Relaxed surfaces of CuPdSb2 (P-3m1)

Miller indices refer to the conventional cell with roughly a = 4.2 Å, c = 5.4 Å. A slab's termination, or an adsorbate's site, needn't be the most stable one. Unless it was free, the lattice is the bulk crystal's, which may come from another functional.

A (10-10) slab (3 Cu, 3 Pd and 6 Sb atoms), relaxed in r2SCAN:
12
Lattice="4.1845 0 0 0 5.2857 0 0 0 23.9436" pbc="T T F"
Sb 0 4.083 7.365
Cu 2.092 0.056 8.474
Pd 2.092 2.751 8.47
Sb 0 1.353 9.368
Sb 2.092 4.006 10.904
Cu 0 0 11.972
Pd 0 2.643 11.972
Sb 2.092 1.28 13.04
Sb 0 3.932 14.575
Pd 2.092 2.535 15.473
Cu 2.092 5.229 15.47
Sb 0 1.203 16.579

A (10-10) slab with F added as an adsorbate (6 Cu, 1 F, 6 Pd and 12 Sb atoms), relaxed in r2SCAN with the first 14 atoms held:
25
Lattice="4.1845 5.2857 0 -4.1845 5.2857 0 0 0 23.9436" pbc="T T F"
Sb 0 4.083 6.115
Sb 0 9.369 6.115
Pd -2.092 2.751 7.22
Pd 2.092 2.751 7.22
Cu -2.092 5.342 7.224
Cu 2.092 5.342 7.224
Sb 0 1.353 8.118
Sb 0 6.639 8.118
Sb -2.092 4.006 9.654
Sb 2.092 4.006 9.654
Cu 0 0 10.722
Pd 0 2.643 10.722
Cu 0 5.286 10.722
Pd 0 7.929 10.722
Sb -2.088 6.562 11.814
Sb 2.088 6.563 11.814
Sb -0.001 3.911 13.222
Sb -0.001 9.265 13.345
Pd -2.117 7.859 14.238
Pd 2.115 7.859 14.238
Cu -2.072 5.26 14.26
Cu 2.07 5.26 14.259
Sb -0.001 1.206 15.354
Sb -0.001 6.625 15.358
F 0 7.422 17.129

A (10-10) slab with F added as an adsorbate (6 Cu, 1 F, 6 Pd and 12 Sb atoms), relaxed in r2SCAN with the first 14 atoms held:
25
Lattice="4.1845 5.2857 0 -4.1845 5.2857 0 0 0 23.9436" pbc="T T F"
Sb 0 4.083 6.115
Sb 0 9.369 6.115
Pd -2.092 2.751 7.22
Pd 2.092 2.751 7.22
Cu -2.092 5.342 7.224
Cu 2.092 5.342 7.224
Sb 0 1.353 8.118
Sb 0 6.639 8.118
Sb -2.092 4.006 9.654
Sb 2.092 4.006 9.654
Cu 0 0 10.722
Pd 0 2.643 10.722
Cu 0 5.286 10.722
Pd 0 7.929 10.722
Sb 2.082 6.595 11.817
Sb -2.084 6.58 11.853
Sb -0.04 3.896 13.203
Sb 0.002 9.217 13.238
Cu 2.099 5.247 14.13
Cu -2.106 5.243 14.231
Pd 2.046 7.819 14.304
Pd -2.128 7.878 14.278
Sb -0.024 1.207 15.311
Sb -0.072 7.415 15.84
F -0.432 5.429 15.911
